Relaxed point defects in Ba2CaWO6 (I4/m)

Each is one defect in a periodic cell, named by the atoms that it adds and removes. Nearby atoms may have rearranged, and its site needn't be the most stable one. Unless it was free, the lattice is the bulk crystal's, which may come from another functional.

One O vacancy (Ba12Ca6O35W6, charge +2), loosely relaxed in r2SCAN:
59
Lattice="2.9641 -8.8924 -4.2198 8.8924 -2.9641 4.2198 -2.9641 -8.8924 4.2198" pbc="T T T"
Ba 2.944 -12.005 -2.137
O 4.225 -10.181 -0.402
O 1.686 -7.618 -0.403
O 1.657 -10.19 -0.318
O 4.262 -7.608 -0.3
W 2.967 -14.836 0.031
O 4.347 -13.491 -0.044
O 1.637 -13.446 -0.023
O 7.554 -13.424 -0.044
Ca 0.013 -11.821 -0.003
Ca 5.878 -11.808 0.003
W 8.91 -8.892 0.048
Ca 0.05 -5.977 0.014
Ca 5.907 -5.972 0.018
O 4.297 -4.351 -0.03
O 1.591 -4.292 0.001
W 2.963 -2.952 0.029
O 1.568 -16.173 0.103
O 7.486 -10.199 0.064
W 2.956 -8.898 0.116
O 1.636 -1.549 0.103
O 10.216 -10.303 0.208
O 3.011 -14.761 1.939
O 8.806 -14.845 1.934
O 2.944 -8.907 1.913
O 3.029 -3.004 1.938
O 8.819 -8.782 1.964
Ba 3.11 -17.784 2.121
Ba 5.929 -14.822 2.138
Ba 0 -14.682 2.093
Ba 8.743 -11.875 2.08
Ba 8.876 -5.942 2.105
Ba 5.92 -2.975 2.132
Ba 2.946 -11.971 2.22
Ba -0.118 -8.892 2.219
Ba 6.046 -8.874 2.237
Ba 2.993 -5.82 2.235
O 5.994 -17.882 2.338
O 5.866 -11.861 2.294
O -0.001 -11.781 2.304
O 0.012 -6.018 2.307
O 5.957 -5.971 2.308
O 7.337 -16.465 4.238
O 4.619 -16.391 4.158
O 7.224 -13.248 4.23
W 5.906 -11.858 4.228
O 7.332 -10.555 4.198
O 1.406 -10.531 4.222
O 4.624 -10.44 4.204
O 4.519 -7.248 4.189
W 5.923 -5.934 4.247
O 4.499 -13.162 4.269
Ca 2.979 -8.897 4.278
O 1.331 -7.331 4.253
O 7.244 -7.348 4.284
O 7.322 -4.612 4.308
O 5.93 -11.821 6.176
Ba 5.924 -8.882 6.35
Ca 5.9 -11.858 8.389

One Ba vacancy (Ba11Ca6O36W6, charge -2), loosely relaxed in r2SCAN:
59
Lattice="2.9641 -8.8924 -4.2198 8.8924 -2.9641 4.2198 -2.9641 -8.8924 4.2198" pbc="T T T"
Ba 3.007 -11.851 -2.095
O 2.947 -9.041 -1.891
O 1.591 -16.095 -0.14
O 4.503 -13.601 -0.079
O 1.793 -13.327 -0.088
Ca 0.075 -5.929 -0.056
W 2.975 -14.814 -0.02
O 7.71 -13.317 -0.012
Ca 5.934 -11.858 0.004
O 10.031 -10.4 -0.027
O 1.485 -10.206 0.044
O 7.343 -10.092 -0.042
W 2.959 -8.913 0.002
W 8.879 -8.891 0
O 1.459 -4.129 0.038
W 2.946 -2.952 -0.004
Ca 0.002 -17.708 0.054
Ca 0.002 -11.936 0.052
O 4.175 -10.433 0.088
O 4.442 -7.728 0.052
O 1.663 -7.541 0.092
O 4.237 -4.332 0.142
O 3.078 -14.79 1.873
O 8.904 -14.811 1.93
O 8.749 -8.863 1.893
O 2.973 -8.952 1.959
O 2.927 -2.875 1.954
Ba 2.977 -17.772 2.093
Ba 5.913 -14.84 2.102
Ba 2.914 -11.854 2.097
Ba 8.93 -11.864 2.147
Ba 0.028 -8.89 2.135
Ba 5.919 -8.909 2.081
Ba 2.934 -5.944 2.088
Ba 8.891 -5.942 2.099
O 0.072 -5.9 2.234
O 5.872 -17.816 2.261
O 5.959 -11.881 2.308
O -0.002 -11.752 2.322
O 5.951 -5.945 2.28
O 7.302 -16.507 4.094
O 4.633 -16.294 4.16
Ca 2.878 -14.824 4.153
O 4.439 -13.086 4.223
W 5.937 -11.872 4.236
O 1.467 -10.569 4.234
O 7.423 -10.636 4.225
O 4.727 -10.372 4.23
Ca 2.978 -8.89 4.217
O 1.298 -7.384 4.177
O 7.171 -7.421 4.234
O 4.465 -7.142 4.22
W 5.958 -5.921 4.212
O 7.444 -4.704 4.206
O 7.161 -13.358 4.253
O -1.237 -10.322 4.255
O 5.918 -11.855 6.165
Ba 2.924 -11.831 6.306
Ba 5.965 -8.888 6.342

One Ca vacancy (Ba12Ca5O36W6, charge -2), loosely relaxed in r2SCAN:
59
Lattice="2.9641 -8.8924 -4.2198 8.8924 -2.9641 4.2198 -2.9641 -8.8924 4.2198" pbc="T T T"
Ba 2.983 -11.733 -2.217
Ba 2.943 -6.057 -2.193
O 2.952 -8.932 -1.867
O 1.81 -13.267 -0.056
O 1.498 -15.979 0.011
W 2.964 -14.804 -0.015
O 4.511 -13.628 0.001
O 7.688 -13.31 -0.017
Ca 0.004 -11.861 0.003
Ca 5.937 -11.847 -0.012
O 4.144 -10.421 0.036
O 10.04 -10.345 0.035
O 7.33 -10.027 -0.023
W 2.945 -8.896 0.018
W 8.869 -8.867 0.004
O 4.481 -7.709 0.004
O 1.77 -7.369 -0.009
Ca 5.927 -5.928 0
O 4.131 -4.547 -0.013
O 1.441 -4.171 0.003
W 2.986 -2.991 -0.001
O 1.426 -10.076 0.06
O 2.971 -14.78 1.928
O 8.86 -14.793 1.944
O 8.852 -8.853 1.941
O 2.965 -2.995 1.932
Ba 2.816 -17.774 2.005
Ba 9.015 -11.87 2.03
O 2.968 -8.873 1.959
Ba 5.926 -14.818 2.107
Ba 2.968 -11.862 2.114
Ba 5.923 -8.889 2.108
Ba 2.964 -5.932 2.116
Ba -0.127 -8.881 2.2
Ba 6.081 -2.974 2.22
O 5.933 -17.763 2.291
O 0.033 -11.887 2.282
O 5.929 -11.875 2.264
O 0.038 -5.952 2.279
O 5.916 -5.976 2.293
O 7.45 -16.578 4.219
O 4.758 -16.203 4.227
O 7.121 -13.381 4.231
O 4.411 -13.041 4.215
W 5.945 -11.854 4.205
O 1.561 -10.723 4.244
O 7.467 -10.676 4.168
O -1.149 -10.404 4.199
O 4.749 -10.329 4.183
Ca 2.954 -8.904 4.235
Ca 8.888 -8.889 4.219
O 1.206 -7.44 4.24
O 4.38 -7.122 4.227
W 5.929 -5.946 4.236
O 7.393 -4.771 4.201
O 7.08 -7.485 4.28
O 5.937 -11.82 6.089
Ba 5.949 -14.702 6.411
Ba 5.908 -9.013 6.431

One W vacancy (Ba12Ca6O36W5, charge -6), relaxed in r2SCAN:
59
Lattice="2.9641 -8.8924 -4.2198 8.8924 -2.9641 4.2198 -2.9641 -8.8924 4.2198" pbc="T T T"
O 2.986 -8.924 -2.213
Ba 5.56 -8.892 -1.909
Ba 3.007 -6.256 -1.878
Ba 2.997 -11.527 -1.8
O 4.54 -13.698 -0.083
O 1.78 -13.33 -0.055
O 7.4 -10.052 -0.139
O 1.461 -7.229 -0.062
O 1.426 -15.994 0.001
W 2.973 -14.829 -0.005
Ca 6.051 -11.957 -0.021
O 10.037 -10.47 -0.038
O 1.302 -10.38 0.024
W 8.895 -8.912 0.034
O 4.626 -7.404 -0.026
W 2.955 -2.954 0.003
O 7.925 -13.18 0.093
O 4.466 -10.555 0.06
O 4.148 -4.454 0.054
O 1.388 -4.084 0.082
Ba 5.523 -8.905 1.819
Ba 2.929 -6.256 1.797
O 8.821 -14.971 1.931
O 3.001 -14.7 1.908
Ba 2.921 -11.527 1.878
Ba 0.37 -8.892 1.908
O 8.787 -8.861 1.923
O 2.995 -2.902 1.924
Ba 5.892 -14.807 2.062
O 2.943 -8.859 2.211
Ba 8.928 -5.94 2.156
O 6.093 -17.669 2.321
O -0.037 -11.976 2.31
O 6.034 -11.887 2.294
O -0.032 -5.988 2.294
O 5.999 -5.777 2.287
Ba 9.298 -11.844 2.4
O 4.321 -12.885 4.091
O -1.133 -10.308 4.096
O 6.896 -7.568 4.125
O 4.282 -6.931 4.15
O 4.851 -16.178 4.182
Ca 8.813 -14.94 4.248
Ca 3.043 -14.7 4.189
W 5.926 -11.835 4.183
O 1.538 -10.681 4.217
Ca 8.77 -8.791 4.239
W 5.929 -5.928 4.219
O 7.536 -16.755 4.346
O 7.005 -13.462 4.256
O 4.784 -10.277 4.257
Ca 2.94 -8.862 4.32
O 1.134 -7.475 4.341
O 7.575 -4.924 4.288
O 7.421 -10.696 4.358
O 5.764 -11.971 6.116
Ba 2.929 -11.836 6.277
Ba 5.964 -8.91 6.38
Ca 5.952 -11.886 8.337

One W vacancy (Ba12Ca6O36W5, charge -5, atomic moments summing to 0.9 μB), loosely relaxed in r2SCAN:
59
Lattice="2.9641 -8.8924 -4.2198 8.8924 -2.9641 4.2198 -2.9641 -8.8924 4.2198" pbc="T T T"
O 2.987 -8.916 -2.174
Ba 5.617 -8.895 -1.924
Ba 2.999 -6.198 -1.894
Ba 2.998 -11.579 -1.819
O 4.52 -13.678 -0.066
O 1.766 -13.34 -0.056
O 7.406 -10.064 -0.14
O 1.469 -7.261 -0.062
O 1.435 -16.011 0.01
W 2.972 -14.832 -0.005
Ca 6.039 -11.944 -0.017
O 10.051 -10.458 -0.018
O 1.335 -10.376 0.023
W 8.894 -8.91 0.032
O 4.593 -7.407 -0.025
W 2.956 -2.952 0.004
O 7.888 -13.201 0.072
O 4.459 -10.523 0.059
O 4.162 -4.443 0.055
O 1.409 -4.105 0.064
Ba 5.592 -8.905 1.836
Ba 2.93 -6.206 1.817
O 8.815 -14.959 1.932
O 2.987 -14.731 1.911
Ba 2.93 -11.585 1.891
Ba 0.312 -8.888 1.922
O 8.787 -8.877 1.925
O 2.985 -2.898 1.924
Ba 5.9 -14.804 2.062
O 2.942 -8.867 2.173
Ba 8.92 -5.943 2.156
O 6.093 -17.68 2.313
O -0.023 -11.946 2.307
O 6.034 -11.87 2.293
O -0.021 -5.992 2.294
O 6.006 -5.789 2.286
Ba 9.228 -11.843 2.382
O 4.339 -12.915 4.093
O -1.155 -10.318 4.118
O 6.932 -7.547 4.146
O 4.301 -6.963 4.136
O 4.834 -16.194 4.174
Ca 8.821 -14.928 4.244
Ca 3.036 -14.712 4.193
W 5.926 -11.838 4.186
O 1.529 -10.665 4.208
O 4.77 -10.289 4.236
Ca 8.782 -8.804 4.235
W 5.929 -5.928 4.219
O 7.517 -16.725 4.344
O 7.022 -13.446 4.264
Ca 2.948 -8.865 4.309
O 1.155 -7.466 4.319
O 7.555 -4.892 4.302
O 7.414 -10.684 4.359
O 5.763 -11.961 6.125
Ba 2.932 -11.837 6.283
Ba 5.96 -8.91 6.374
Ca 5.945 -11.883 8.349

One interstitial O atom (Ba12Ca6O37W6, charge -2), loosely relaxed in r2SCAN:
61
Lattice="2.9641 -8.8924 -4.2198 8.8924 -2.9641 4.2198 -2.9641 -8.8924 4.2198" pbc="T T T"
Ba 2.826 -11.821 -2.154
Ba 5.958 -8.906 -2.099
Ba 2.952 -5.917 -2.087
O 3.041 -9.046 -1.896
O 1.599 -13.471 -0.092
O 7.466 -13.526 -0.079
O 1.671 -7.46 -0.137
O 4.307 -13.479 0.015
Ca 5.908 -11.869 0.019
Ca 11.824 -11.911 0.042
O 1.525 -10.202 0.027
W 2.95 -8.899 0.039
W 8.901 -8.918 0.003
O 4.359 -7.603 -0.019
O 1.548 -4.239 0.009
O 1.592 -16.186 0.125
W 2.955 -14.824 0.062
O 7.532 -10.299 0.081
Ca 5.914 -5.938 0.101
O 4.253 -4.375 0.139
O 4.262 -10.301 0.188
O 10.254 -10.279 0.182
O 2.749 -8.852 1.927
O 2.903 -2.845 1.936
O 2.87 -14.698 1.98
O 9.094 -14.487 1.965
Ba 6.025 -8.967 2.045
O 8.799 -8.802 1.952
Ba 8.922 -11.907 2.075
Ba 0.011 -8.916 2.13
Ba 2.858 -5.848 2.065
Ba 5.829 -14.713 2.234
Ba 2.959 -11.797 2.171
Ba 8.834 -5.922 2.226
Ba 5.95 -3.069 2.218
O 0.13 -11.946 2.302
O 6.024 -11.94 2.322
O 0.046 -6.075 2.342
O 6.261 -5.749 2.298
O 5.918 -18.01 2.351
O 4.601 -7.226 3.12
O 4.577 -16.44 4.104
O -1.288 -10.435 4.083
O 4.675 -10.395 4.101
O 7.308 -16.497 4.247
Ca 8.854 -14.825 4.184
O 4.462 -13.096 4.201
W 0.033 -11.82 4.231
O 1.425 -10.516 4.209
Ca 8.875 -8.896 4.228
W 5.752 -6.092 4.248
O 7.294 -4.601 4.234
W 5.919 -11.84 4.254
O 7.385 -10.605 4.277
Ca 3.167 -8.686 4.261
O 7.178 -7.392 4.35
O 7.165 -13.306 4.4
O 1.338 -7.296 4.412
O 4.598 -7.216 5.395
O 5.815 -11.766 6.176
Ba 5.997 -8.989 6.437

One interstitial O atom (Ba12Ca6O37W6, charge -1, atomic moments summing to 0.9 μB), loosely relaxed in r2SCAN:
61
Lattice="2.9641 -8.8924 -4.2198 8.8924 -2.9641 4.2198 -2.9641 -8.8924 4.2198" pbc="T T T"
Ca 2.937 -8.938 -4.175
Ba 2.863 -11.827 -2.114
Ba 5.941 -8.903 -2.086
Ba 2.949 -5.926 -2.088
O 3.045 -9.029 -1.888
O 1.601 -13.471 -0.087
O 7.486 -13.513 -0.082
O 1.67 -7.463 -0.122
O 4.306 -13.478 0.007
Ca 5.915 -11.871 0.02
O 1.53 -10.201 0.034
W 2.951 -8.897 0.046
W 8.903 -8.913 -0.005
O 4.362 -7.601 0.023
O 1.542 -4.246 0.025
O 1.591 -16.187 0.109
W 2.951 -14.829 0.057
O 7.535 -10.29 0.066
Ca 5.911 -5.935 0.085
O 4.246 -4.376 0.15
O 4.262 -10.303 0.186
O 10.254 -10.274 0.169
O 2.765 -8.85 1.943
O 8.816 -8.804 1.943
O 2.89 -2.851 1.941
O 2.877 -14.708 1.977
O 9.06 -14.531 1.975
Ba 6.051 -9.013 2.04
Ba 8.918 -11.885 2.101
Ba 0.005 -8.915 2.128
Ba 2.835 -5.846 2.068
Ba 5.802 -14.704 2.236
Ba 2.948 -11.815 2.161
Ba 8.865 -5.937 2.194
Ba 5.934 -3.033 2.188
O 5.932 -17.994 2.335
O 0.106 -11.954 2.309
O 6.018 -11.929 2.322
O 0.042 -6.067 2.338
O 6.238 -5.766 2.299
O 4.648 -7.21 3.208
O 4.58 -16.436 4.106
O -1.298 -10.443 4.089
O 4.668 -10.396 4.114
O 7.305 -16.481 4.212
Ca 8.863 -14.823 4.208
O 4.465 -13.103 4.198
W 0.019 -11.828 4.235
O 1.422 -10.526 4.219
Ca 8.875 -8.896 4.227
W 5.842 -6.008 4.248
O 7.29 -4.609 4.247
W 5.915 -11.846 4.259
O 7.374 -10.597 4.269
Ca 3.073 -8.778 4.255
O 7.17 -13.301 4.388
O 7.192 -7.377 4.352
O 1.342 -7.293 4.406
O 4.598 -7.192 5.263
O 5.818 -11.773 6.178
Ba 6.001 -8.998 6.432

One interstitial Ba atom (Ba13Ca6O36W6, charge +2), loosely relaxed in r2SCAN:
61
Lattice="2.9641 -8.8924 -4.2198 8.8924 -2.9641 4.2198 -2.9641 -8.8924 4.2198" pbc="T T T"
Ba 2.925 -11.901 -2.15
Ba 5.866 -8.94 -2.151
O 2.946 -8.978 -1.949
Ba 2.95 -5.911 -1.75
O 4.433 -13.543 -0.355
Ca 5.896 -11.881 -0.051
O 7.46 -10.241 -0.089
O 1.601 -7.491 -0.056
O 4.313 -7.526 -0.089
Ca 0.008 -11.806 0.009
O 4.28 -10.269 0.016
O 1.529 -10.205 -0.025
W 2.91 -8.918 -0.048
W 8.783 -8.894 0.031
O 1.598 -4.331 0.039
W 3.113 -14.788 0.051
O 7.591 -13.356 0.061
O 1.789 -13.325 0.171
O 10.134 -10.306 0.229
O 1.695 -16.155 0.4
Ba 5.846 -8.847 1.707
O 8.909 -15.061 1.816
O 3.307 -14.612 1.911
O 2.923 -8.852 1.866
O 8.733 -8.843 1.914
O 2.953 -2.897 1.891
Ba 3.029 -5.928 2.038
Ba 6.053 -14.93 2.065
Ba 2.894 -11.812 2.085
Ba 8.891 -11.82 2.076
Ba -0.057 -8.847 2.066
O 5.83 -12.174 2.232
O 5.88 -5.768 2.21
O 6.203 -17.82 2.319
O -0.015 -11.876 2.285
O -0.35 -6.028 2.347
Ba 8.934 -17.76 3.472
O 7.303 -10.599 3.841
O 4.474 -10.639 3.92
O 7.34 -7.16 3.946
O 4.47 -7.141 3.951
O 4.452 -16.494 4.058
W 5.919 -11.989 4.104
O -1.392 -10.495 4.136
Ca 2.903 -8.901 4.135
W 5.931 -5.788 4.095
Ca 2.986 -14.773 4.158
O 1.358 -13.19 4.19
W -0.012 -11.821 4.207
O 1.328 -10.461 4.199
Ca -2.951 -8.907 4.21
Ca 8.895 -8.891 4.204
O 1.369 -7.312 4.157
O 7.285 -4.498 4.207
O 7.308 -13.233 4.286
O 7.13 -16.322 4.374
O 4.638 -13.294 4.442
Ba 5.889 -8.902 4.921
O 5.967 -11.501 6.043
Ba 5.964 -14.84 6.333
Ba 2.995 -11.787 6.256

One interstitial Ba atom (Ba13Ca6O36W6, charge +3, atomic moments summing to 0.8 μB), loosely relaxed in r2SCAN:
61
Lattice="2.9641 -8.8924 -4.2198 8.8924 -2.9641 4.2198 -2.9641 -8.8924 4.2198" pbc="T T T"
Ba 2.927 -11.897 -2.148
Ba 5.866 -8.934 -2.147
O 2.942 -8.984 -1.954
Ba 2.952 -5.91 -1.753
O 4.415 -13.529 -0.354
O 7.46 -10.237 -0.084
W 2.907 -8.917 -0.051
O 1.597 -7.5 -0.057
O 4.308 -7.525 -0.096
W 3.119 -14.797 0.05
Ca 5.891 -11.877 -0.046
Ca 0.008 -11.809 0.007
O 4.281 -10.265 0.006
O 1.535 -10.211 -0.019
W 8.774 -8.89 0.021
Ca 0.008 -5.925 -0.012
O 1.613 -4.337 0.046
O 7.579 -13.358 0.054
O 1.775 -13.338 0.19
O 10.136 -10.299 0.243
O 1.712 -16.171 0.386
Ba 5.829 -8.842 1.705
O 8.922 -15.064 1.805
O 3.303 -14.615 1.91
O 2.932 -8.852 1.864
O 8.742 -8.849 1.919
O 2.972 -2.902 1.895
Ba 3.015 -5.937 2.044
Ba 6.048 -14.931 2.064
Ba 2.893 -11.804 2.078
Ba 8.895 -11.819 2.078
Ba -0.046 -8.851 2.068
O 5.834 -12.165 2.235
O 5.881 -5.781 2.204
O 6.202 -17.826 2.324
O -0.011 -11.876 2.287
O -0.359 -6.011 2.35
Ba 8.936 -17.773 3.477
O 4.477 -10.639 3.917
O 7.313 -10.606 3.855
O 7.342 -7.156 3.94
O 4.47 -7.137 3.955
O 4.456 -16.486 4.065
W 5.918 -11.995 4.104
O -1.402 -10.51 4.141
Ca 2.904 -8.905 4.134
O 1.385 -7.3 4.146
W 5.918 -5.778 4.09
Ca 2.983 -14.772 4.155
O 1.369 -13.178 4.184
W -0.014 -11.818 4.216
O 1.316 -10.451 4.197
Ca -2.952 -8.913 4.211
O 7.271 -4.491 4.188
O 7.305 -13.237 4.29
O 7.131 -16.328 4.374
O 4.638 -13.291 4.451
Ba 5.893 -8.899 4.91
O 5.97 -11.487 6.039
Ba 5.97 -14.844 6.33
Ba 2.983 -11.781 6.263

One interstitial Ca atom (Ba12Ca7O36W6, charge +2), loosely relaxed in r2SCAN:
61
Lattice="2.9641 -8.8924 -4.2198 8.8924 -2.9641 4.2198 -2.9641 -8.8924 4.2198" pbc="T T T"
Ba 5.856 -8.911 -2.169
Ba 2.956 -11.888 -2.11
O 2.985 -9.071 -1.966
Ba 2.995 -5.905 -1.92
O 4.411 -13.531 -0.217
O 7.534 -13.499 -0.18
O 1.612 -7.511 -0.197
W 2.922 -8.902 -0.055
O 4.321 -7.534 -0.127
Ca 5.921 -11.891 -0.028
O 7.555 -10.293 -0.018
O 1.552 -10.203 0.038
W 8.839 -8.889 0.019
Ca 0.021 -5.951 -0.004
W 2.945 -2.946 0.003
W 3.055 -14.792 0.055
O 1.736 -13.33 0.061
Ca -0.019 -11.765 0.053
O 4.289 -10.27 0.092
O 1.589 -4.321 0.055
O 4.313 -4.311 0.14
O 10.264 -10.194 0.245
O 1.597 -16.109 0.255
Ba 5.876 -8.838 1.679
O 8.824 -14.722 1.903
O 3.113 -14.607 1.946
O 2.883 -8.725 1.862
O 8.73 -8.74 1.905
O 2.865 -2.811 1.91
Ba 5.974 -14.982 2.04
Ba 2.881 -11.824 2.059
Ba 8.922 -11.828 2.066
Ba -0.011 -8.837 2.125
Ba 3.011 -5.931 2.079
Ba 8.903 -6.001 2.16
O 6.172 -17.893 2.309
O 5.979 -12.272 2.277
O 0.058 -11.983 2.313
O -0.15 -6.078 2.345
O 5.995 -6.111 2.275
Ba 8.926 -17.63 3.047
O 4.542 -10.554 3.755
O 7.305 -10.539 3.809
O 4.491 -16.498 3.991
O -1.374 -10.477 4.032
W 5.93 -11.967 4.126
O 7.289 -4.582 4.107
Ca 2.98 -14.784 4.206
O 1.34 -10.489 4.197
Ca 2.909 -8.922 4.152
O 4.564 -7.332 4.197
W 5.93 -5.901 4.183
O 7.174 -16.31 4.292
O 1.345 -7.318 4.326
O 7.26 -7.334 4.347
O 4.596 -13.206 4.493
O 7.29 -13.157 4.55
Ca 5.88 -9.111 4.617
O 5.881 -11.213 5.971
Ba 2.959 -11.805 6.295
Ca 5.923 -11.844 8.398

One interstitial W atom (Ba12Ca6O36W7, charge +6), loosely relaxed in r2SCAN:
61
Lattice="2.9641 -8.8924 -4.2198 8.8924 -2.9641 4.2198 -2.9641 -8.8924 4.2198" pbc="T T T"
Ba 2.977 -11.769 -2.081
Ba 5.891 -8.925 -2.123
O 2.983 -8.939 -1.967
O 4.274 -13.604 -0.494
Ca 0.43 -5.801 -0.176
O 4.423 -7.586 -0.12
O 1.687 -13.387 -0.045
O 7.644 -13.324 -0.03
Ca 5.821 -11.917 -0.049
O 4.27 -10.323 0.003
O 10.192 -10.224 0.036
O 1.549 -10.131 0.017
W 3.014 -8.885 -0.043
O 1.77 -7.434 0.002
Ca 0.017 -11.736 0.058
O 7.446 -10.244 0.117
W 8.736 -8.898 0.078
Ca 5.882 -5.91 0.082
O 4.211 -4.414 0.058
O 1.513 -4.059 0.13
O 1.551 -16.02 0.187
W 2.972 -14.802 0.174
O 8.983 -14.817 1.914
O 3.067 -8.867 1.913
Ba 5.826 -8.847 1.875
O 8.869 -8.771 1.943
O 3.073 -2.8 1.942
O 3.184 -14.57 1.959
Ba 9.178 -11.894 1.962
Ba 2.792 -11.761 2.008
O -0.565 -6.419 1.96
Ba 5.9 -15.01 2.11
Ba 3.018 -5.989 2.081
Ba 0.083 -14.794 2.173
Ba 0.279 -9.025 2.233
Ba 8.958 -5.989 2.168
Ba 5.764 -2.807 2.21
O 5.909 -17.786 2.345
O 5.615 -12.072 2.31
O 0.054 -11.882 2.31
O 6.009 -6.156 2.391
Ba 8.544 -17.391 2.767
O 7.707 -10.714 3.725
W 5.763 -12.102 4.095
O -1.152 -10.317 4.149
O 4.527 -16.386 4.171
O 1.586 -10.592 4.177
Ca -2.89 -8.868 4.161
Ca 3.053 -8.885 4.233
O 1.272 -7.304 4.169
W 5.813 -5.838 4.236
O 7.451 -4.831 4.173
O 7.186 -16.296 4.324
O 7.068 -13.31 4.3
W 0.07 -11.795 4.255
O 5.139 -10.178 4.263
O 4.452 -7.129 4.342
O 6.956 -8.042 4.357
O 4.339 -13.002 4.608
W 6.977 -9.755 5.014
O 6.367 -11.348 5.99

One interstitial W atom (Ba12Ca6O36W7, charge +5, atomic moments summing to 0.9 μB), loosely relaxed in r2SCAN:
61
Lattice="2.9641 -8.8924 -4.2198 8.8924 -2.9641 4.2198 -2.9641 -8.8924 4.2198" pbc="T T T"
Ba 2.975 -11.802 -2.086
Ba 5.899 -8.925 -2.123
O 2.998 -8.976 -1.965
Ba 3.055 -5.901 -2.001
O 4.3 -13.619 -0.49
Ca 0.37 -5.85 -0.156
O 7.694 -13.311 -0.068
Ca 5.846 -11.933 -0.056
O 4.421 -7.573 -0.119
O 1.76 -7.464 -0.055
O 1.711 -13.358 -0.034
O 4.295 -10.323 0.019
O 1.572 -10.15 0.024
W 3.031 -8.897 -0.045
W 2.972 -14.814 0.132
Ca 0.004 -11.722 0.062
O 7.444 -10.253 0.109
O 10.179 -10.222 0.102
W 8.724 -8.902 0.087
Ca 5.923 -5.89 0.076
O 4.252 -4.393 0.068
O 1.541 -4.11 0.096
O 1.526 -16.014 0.208
O 8.923 -14.803 1.925
O 3.164 -14.588 1.93
O 3.06 -8.845 1.903
Ba 5.857 -8.848 1.907
O 8.807 -8.748 1.948
O 3.064 -2.806 1.931
Ba 9.136 -11.882 2.022
Ba 2.815 -11.77 2.01
O -0.472 -6.353 2.013
Ba 5.896 -15.023 2.098
Ba 3.012 -5.988 2.065
Ba 8.965 -5.95 2.148
O 5.607 -12.253 2.248
Ba 0.253 -8.998 2.2
Ba 5.811 -2.813 2.182
O 0.069 -11.895 2.311
O 5.94 -17.807 2.354
O 6.046 -6.165 2.382
Ba 8.578 -17.39 2.879
O 7.525 -10.691 3.643
W 5.817 -12.04 4.018
O 4.5 -16.411 4.128
O -1.174 -10.339 4.132
O 5.065 -10.255 4.141
W 0.067 -11.797 4.25
O 1.568 -10.577 4.173
Ca -2.909 -8.87 4.172
Ca 3.077 -8.9 4.235
O 1.26 -7.33 4.175
W 5.826 -5.862 4.236
O 7.469 -4.861 4.197
O 7.14 -16.28 4.341
O 7.16 -13.216 4.327
O 4.391 -7.081 4.286
O 6.894 -7.973 4.444
O 4.438 -13.009 4.631
W 6.947 -9.697 5.094
O 6.354 -11.261 6.047

O in place of one Ba atom (Ba11Ca6O37W6, charge -2), loosely relaxed in r2SCAN:
60
Lattice="2.9641 -8.8924 -4.2198 8.8924 -2.9641 4.2198 -2.9641 -8.8924 4.2198" pbc="T T T"
Ca 2.954 -8.788 -4.138
Ba 3.041 -11.865 -2.077
O 3.097 -8.984 -1.864
O 1.632 -16.126 -0.182
O 7.432 -10.167 -0.198
O 1.838 -13.335 -0.118
O 1.576 -10.293 -0.08
Ca 5.881 -5.963 -0.051
Ca 0.113 -5.941 -0.075
W 2.989 -14.817 -0.017
O 4.497 -13.568 0.011
O 7.657 -13.409 -0.01
Ca 5.962 -11.866 0.003
O 9.882 -10.628 0.007
W 8.88 -8.967 0.001
W 2.97 -8.926 0.028
O 1.548 -4.184 -0.02
Ca 0.043 -11.972 0.077
O 4.282 -10.36 0.134
O 1.603 -7.624 0.067
O 4.328 -4.291 0.128
O 4.347 -7.641 0.224
O 8.792 -14.944 1.938
O 3.017 -14.827 1.874
O 8.71 -8.895 1.879
O 2.862 -9.051 1.978
O 2.866 -2.954 1.962
Ba 2.943 -17.769 2.095
Ba 5.892 -14.844 2.061
Ba 2.962 -11.874 2.105
Ba 0.049 -8.895 2.137
Ba 5.937 -8.914 2.081
Ba 2.956 -5.924 2.085
Ba 5.919 -2.987 2.089
Ba 8.951 -11.915 2.18
O 0.162 -5.903 2.237
Ba 8.889 -5.853 2.245
O 6.219 -17.661 2.326
O 6.085 -11.859 2.305
O 0.163 -11.696 2.347
O 6.085 -5.859 2.296
O 4.461 -16.513 4.071
O 4.583 -13.214 4.122
O 4.562 -7.244 4.056
W 5.978 -11.896 4.235
W 0.025 -11.85 4.232
O 4.649 -10.494 4.19
O -1.299 -10.399 4.202
Ca 3.001 -8.908 4.243
O 7.266 -7.375 4.234
O 1.371 -7.345 4.22
W 5.967 -5.942 4.231
O 6.933 -16.039 4.345
O 7.318 -13.242 4.307
O 7.355 -10.542 4.304
O 1.407 -10.488 4.435
O 7.41 -4.688 4.387
O 7.877 -17.182 4.474
O 5.85 -11.894 6.171
Ba 6.056 -8.919 6.237
